Relaxed point defects in RuBiS (Pc)

Each is one defect in a periodic cell, named by the atoms that it adds and removes. Nearby atoms may have rearranged, and its site needn't be the most stable one. Unless it was free, the lattice is the bulk crystal's, which may come from another functional.

S in place of one Ru atom (Bi24Ru23S25, charge +1, atomic moments summing to 0.9 μB), loosely relaxed in r2SCAN:
72
Lattice="1.3054 0 11.7683 8.858 -6.3378 -5.9493 8.858 6.3378 -5.9493" pbc="T T T"
Ru 15.689 1.352 -10.233
S 14.544 -0.725 -9.656
Ru 14.423 -1.325 -7.257
S 16.639 -0.689 -7.016
S 13.294 0.753 -6.71
Bi 10.799 -4.316 -5.195
Bi 10.758 2.337 -5.17
Bi 13.782 -2.393 -4.912
Bi 7.428 3.919 -4.909
Ru 16.228 -1.325 -4.833
Ru 9.861 4.987 -4.793
S 9.936 -1.988 -4.533
Ru 6.815 1.372 -4.277
Ru 13.224 1.372 -4.299
S 15.408 0.697 -4.055
S 8.977 -5.729 -3.972
S 9.002 0.756 -3.984
S 5.711 -0.726 -3.724
S 12.253 -0.656 -3.641
Bi 9.52 3.964 -2.246
Bi 6.183 -3.897 -1.968
Bi 12.549 -3.894 -1.968
Bi 9.562 -2.413 -2.007
Bi 12.531 2.449 -1.992
Ru 14.96 1.363 -1.886
Bi 6.166 2.47 -1.949
Ru 8.607 -4.994 -1.822
Ru 8.586 1.383 -1.835
Ru 5.572 -1.33 -1.359
Ru 11.967 -1.316 -1.334
S 14.164 -0.667 -1.089
S 7.747 -0.624 -1.106
S 17.125 0.746 -0.866
S 4.447 0.746 -0.79
S 10.791 0.768 -0.812
Bi 14.606 2.408 0.645
Bi 8.26 -3.949 0.729
Bi 8.26 2.424 0.707
Bi 4.928 -2.419 0.96
Bi 11.287 -2.412 0.999
Ru 7.353 -1.312 1.048
Bi 11.272 3.929 0.962
Ru 13.702 -1.321 1.084
Ru 10.66 -4.984 1.586
Ru 4.343 1.355 1.64
Ru 10.657 1.374 1.562
S 12.871 0.722 1.817
S 6.547 0.708 1.883
S 9.502 -0.7 2.067
S 9.531 5.614 2.146
S 3.204 -0.755 2.19
Bi 6.944 -2.372 3.585
Bi 13.352 3.942 3.586
Bi 13.314 -2.358 3.654
Bi 7.009 3.965 3.653
Bi 9.978 -3.881 3.881
Bi 10.007 2.441 3.911
Ru 12.418 1.35 3.99
Ru 6.101 1.355 4.064
Ru 9.268 -1.308 4.382
Ru 9.399 4.997 4.537
Ru 3.049 -1.332 4.586
S 11.506 -0.661 4.612
S 5.261 -0.677 4.817
S 1.923 0.742 5.148
S 8.24 0.755 5.063
Bi 5.735 2.418 6.612
Bi 8.7 -2.431 6.724
Ru 4.848 -1.326 7.011
S 4.008 0.696 7.769
Ru 3.554 1.338 9.948
S 2.755 -0.725 10.711

S in place of one Ru atom (Bi24Ru23S25, charge +3, atomic moments summing to 0.9 μB), loosely relaxed in r2SCAN:
72
Lattice="1.3054 0 11.7683 8.858 -6.3378 -5.9493 8.858 6.3378 -5.9493" pbc="T T T"
Ru 15.656 1.294 -10.191
S 14.508 -0.74 -9.654
Ru 14.421 -1.339 -7.265
S 16.638 -0.705 -6.998
S 13.296 0.737 -6.687
S 9.895 -1.472 -5.508
Bi 10.757 -4.197 -5.201
Bi 10.801 2.393 -5.184
Bi 13.776 -2.39 -4.91
Bi 7.425 3.925 -4.89
Bi 7.332 -2.442 -4.781
Ru 16.228 -1.332 -4.822
Ru 9.874 5.033 -4.788
Ru 6.834 1.349 -4.26
Ru 13.224 1.372 -4.292
S 15.408 0.695 -4.044
S 8.947 -5.723 -3.946
S 9.023 0.867 -3.932
S 5.651 -0.707 -3.681
S 12.203 -0.666 -3.711
Bi 9.456 -2.416 -2.237
Bi 9.523 3.965 -2.227
Bi 12.528 -3.901 -1.975
Bi 12.531 2.435 -1.976
Bi 6.168 -3.931 -1.898
Ru 14.964 1.341 -1.873
Bi 6.203 2.44 -1.903
Ru 8.6 -5.012 -1.815
Ru 8.623 1.356 -1.783
Ru 11.9 -1.335 -1.409
Ru 5.575 -1.326 -1.312
S 14.113 -0.686 -1.119
S 7.773 -0.68 -1.041
S 4.446 0.742 -0.757
S 10.787 0.747 -0.799
S 17.1 0.714 -0.829
Bi 8.264 -3.934 0.726
Bi 14.591 2.396 0.654
Bi 8.256 2.42 0.752
Bi 11.253 -2.431 0.945
Bi 4.935 -2.407 1.01
Bi 11.261 3.92 0.966
Ru 7.359 -1.321 1.139
Ru 13.68 -1.342 1.054
Ru 10.657 -4.997 1.588
Ru 4.333 1.371 1.644
Ru 10.653 1.354 1.589
S 12.865 0.706 1.81
S 6.529 0.699 1.906
S 9.507 -0.735 2.146
S 3.199 -0.726 2.206
S 9.524 5.607 2.157
Bi 13.42 -2.48 3.545
Bi 13.363 3.964 3.602
Bi 7.006 -2.383 3.673
Bi 6.997 3.959 3.662
Bi 9.972 -3.948 3.908
Bi 10.003 2.444 3.927
Ru 12.447 1.385 3.991
Ru 6.106 1.335 4.079
S 11.669 -0.653 4.405
Ru 9.445 -1.385 4.579
Ru 3.066 -1.34 4.59
Ru 9.386 4.999 4.553
S 5.279 -0.687 4.842
S 1.917 0.734 5.147
S 8.274 0.745 5.128
Bi 5.738 2.398 6.593
Ru 4.835 -1.334 7.027
S 4 0.683 7.774
Ru 3.568 1.329 9.959
S 2.745 -0.714 10.721

S in place of one Bi atom (Bi63Ru64S65, charge +1), relaxed in r2SCAN:
192
Lattice="8.858 12.6755 -5.9493 -8.858 12.6755 5.9493 16.5039 0 5.7755" pbc="T T T"
Ru 6.843 14.03 -4.275
S 9.081 13.406 -4.042
S 12.096 12.036 -3.797
S 5.714 11.942 -3.718
Bi 9.52 10.29 -2.251
Bi 9.508 16.624 -2.251
Bi 12.565 15.157 -2.056
Bi 6.161 8.734 -1.924
Ru 14.96 14.038 -1.906
Bi 6.183 15.097 -1.944
Ru 8.587 7.652 -1.825
Ru 8.615 14.022 -1.842
Ru 18.253 11.327 -1.408
Ru 11.917 11.353 -1.378
Ru 5.563 11.314 -1.312
Ru 5.565 17.663 -1.322
Ru 5.539 4.879 -1.178
S 20.47 11.984 -1.161
S 7.76 5.61 -1.062
S 7.782 11.982 -1.075
S 14.129 12.001 -1.131
S 7.779 18.323 -1.076
S 17.131 13.408 -0.862
S 10.785 7.067 -0.821
S 4.449 13.398 -0.773
S 10.812 13.438 -0.848
S 4.446 19.746 -0.769
S 4.419 7.022 -0.729
Bi 14.597 15.061 0.646
Bi 20.949 15.063 0.615
Bi 1.99 2.451 0.726
Bi 1.912 8.722 0.737
Bi 8.246 8.706 0.7
Bi 14.601 8.726 0.654
Bi 1.924 15.059 0.74
Bi 8.259 15.061 0.698
Bi 1.922 21.412 0.747
Bi 8.259 21.401 0.702
S 5.116 3.873 0.919
Bi 17.611 10.248 0.922
Bi 11.277 16.584 0.946
Bi 17.605 16.583 0.92
Bi -1.414 10.248 1.05
Bi 4.91 10.233 1.021
Bi 11.266 10.252 0.951
Ru 20.039 11.332 1.027
Bi 4.928 16.584 1.009
Bi 4.927 22.952 1.011
Bi -1.396 3.913 1.054
Ru 7.205 4.886 1.107
Ru 7.341 11.317 1.114
Ru 13.695 11.336 1.058
Bi -1.413 16.584 1.063
Ru 7.353 17.669 1.113
Ru 13.694 17.668 1.062
Bi -1.403 22.923 1.067
Ru 1.061 5.012 1.17
Ru 1.017 11.33 1.155
Ru 1.013 17.672 1.161
Ru 1.025 24.031 1.156
Ru 4.427 1.502 1.533
Ru 16.992 7.684 1.545
Ru 16.988 14.022 1.541
Ru 10.634 7.681 1.576
Ru 4.312 14.016 1.629
Ru 10.655 14.031 1.569
Ru 4.307 20.37 1.632
Ru 10.65 20.36 1.591
Ru 4.272 7.593 1.652
Ru -2.037 7.686 1.672
Ru -2.028 14.023 1.67
Ru -2.033 20.351 1.7
S 12.858 7.03 1.826
S 19.21 7.026 1.794
S 12.867 13.366 1.824
S 19.208 13.366 1.787
S 12.868 19.701 1.836
S 6.568 0.699 1.864
S 0.173 7.039 1.92
S 6.5 6.989 1.881
S 0.188 13.362 1.915
S 6.529 13.358 1.876
S 0.186 19.701 1.927
S 6.525 19.705 1.877
S 9.491 5.589 2.113
S 15.87 5.604 2.092
S 9.528 11.942 2.126
S 15.869 11.942 2.09
S 9.535 18.275 2.135
S 15.871 18.279 2.097
S -3.151 5.601 2.222
S 3.117 5.646 2.213
S -3.149 11.942 2.218
S 3.189 11.944 2.184
S 3.194 18.287 2.178
S -3.154 18.26 2.288
Bi 13.344 3.95 3.609
Bi 13.338 10.286 3.6
Bi 19.68 10.284 3.564
Bi 13.341 16.625 3.606
Bi 19.681 16.623 3.562
Bi 13.347 22.961 3.615
Bi 6.988 3.944 3.651
Bi 0.664 10.285 3.695
Bi 6.999 10.282 3.655
Bi 0.67 16.611 3.692
Bi 7.004 16.625 3.652
Bi 7.006 22.965 3.65
Bi 10.012 2.426 3.918
Bi 10.004 8.763 3.912
Bi 16.341 8.761 3.869
Bi 10.009 15.099 3.908
Bi 16.347 15.101 3.873
Bi 10.012 21.438 3.924
Bi 16.348 21.438 3.88
Ru 12.438 1.343 4.025
Ru 12.427 7.678 4.015
Ru 18.771 7.675 3.982
Bi -2.677 8.765 4.004
Bi 3.674 8.759 3.976
Ru 12.435 14.017 4.014
Ru 18.774 14.015 3.976
Bi -2.673 15.071 4.012
Bi 3.674 15.099 3.96
Ru 12.437 20.352 4.029
Ru 18.775 20.355 3.982
Bi 3.667 21.452 3.958
Ru -0.249 7.682 4.109
Ru 6.092 7.668 4.067
Ru -0.239 14.014 4.104
Ru 6.097 14.015 4.065
Ru 6.091 20.359 4.066
Ru 3.049 5.013 4.535
Ru 9.375 4.983 4.534
Ru 15.735 4.988 4.5
Ru 9.39 11.324 4.537
Ru 15.73 11.324 4.494
Ru 9.396 17.66 4.544
Ru 15.726 17.663 4.504
Ru -3.283 11.328 4.624
Ru 3.055 11.321 4.585
Ru 3.05 17.667 4.581
S 17.951 5.648 4.743
S 17.946 11.983 4.74
S 17.946 18.32 4.745
S 5.266 5.645 4.823
S 11.598 5.643 4.777
S 5.271 11.983 4.832
S 11.605 11.984 4.78
S 5.266 18.324 4.829
S 11.612 18.318 4.797
S -1.067 11.981 4.868
S 14.605 7.068 5.044
S 14.61 13.405 5.042
S 14.615 0.733 5.052
S 1.919 7.081 5.144
S 8.268 7.067 5.091
S 1.939 13.404 5.135
S 8.273 13.406 5.091
S 8.271 19.743 5.091
S 14.611 19.742 5.062
S -4.398 13.418 5.156
Bi 5.744 8.723 6.611
Bi 12.078 8.726 6.556
Bi -0.588 15.04 6.647
Bi 5.745 15.064 6.606
Bi 12.085 15.061 6.558
Bi 12.09 21.399 6.569
Bi 2.415 10.246 6.921
Bi 8.753 10.247 6.872
Bi 2.409 16.583 6.91
Bi 8.752 16.583 6.871
Ru 11.174 4.994 6.969
Ru 4.841 11.329 7.023
Ru 11.178 11.333 6.972
Ru 4.832 17.672 7.019
Ru 11.181 17.663 6.994
Ru -1.495 11.334 7.06
Ru 8.131 7.685 7.495
Ru 1.801 14.025 7.537
Ru 8.133 14.023 7.496
S 10.348 7.027 7.739
S 10.349 13.366 7.737
S 4.017 13.364 7.785
S 7.016 11.941 8.048
S 0.684 11.942 8.088
Bi 10.826 10.289 9.514
Bi 10.822 16.617 9.521
Bi 7.492 15.099 9.831
Ru 9.92 14.022 9.927
Ru 6.88 11.328 10.455
S 9.093 11.993 10.695
